Relaxed crystal structures

Cd2Sn2Bi3P (C2), relaxed in r2SCAN+rVV10:
{"group": "C2", "cell": {"a": 14.164, "b": 6.567, "c": 6.434, "beta": 115.33}, "sites": [["Cd", "4c", 0.1089, 0, 0.8092], ["Sn", "4c", 0.1218, 0.4585, 0.3785], ["Bi", "2a", 0, 0.7331, 0], ["Bi", "4c", 0.2503, 0.7079, 0.7702], ["P", "2b", 0, 0.2514, 0.5]]}

Cd2Ge2Sb3P (C2), relaxed in r2SCAN+rVV10:
{"group": "C2", "cell": {"a": 13.246, "b": 6.257, "c": 6.161, "beta": 116.38}, "sites": [["Cd", "4c", 0.1146, 0, 0.8434], ["Ge", "4c", 0.1195, 0.461, 0.3867], ["Sb", "2a", 0, 0.6998, 0], ["Sb", "4c", 0.2496, 0.7232, 0.7342], ["P", "2b", 0, 0.2591, 0.5]]}

Hg2Sn2Sb3P (C2), relaxed in r2SCAN+rVV10:
{"group": "C2", "cell": {"a": 13.959, "b": 6.372, "c": 6.342, "beta": 115.87}, "sites": [["Hg", "4c", 0.1147, 0, 0.8264], ["Sn", "4c", 0.1208, 0.4684, 0.3789], ["Sb", "2a", 0, 0.7396, 0], ["Sb", "4c", 0.2516, 0.7194, 0.7624], ["P", "2b", 0, 0.2454, 0.5]]}

Hg2Ge2Sb3P (C2), relaxed in r2SCAN+rVV10:
{"group": "C2", "cell": {"a": 13.285, "b": 6.215, "c": 6.158, "beta": 116.16}, "sites": [["Hg", "4c", 0.1157, 0, 0.8335], ["Ge", "4c", 0.1189, 0.4631, 0.3828], ["Sb", "2a", 0, 0.71, 0], ["Sb", "4c", 0.2516, 0.7185, 0.7377], ["P", "2b", 0, 0.2603, 0.5]]}
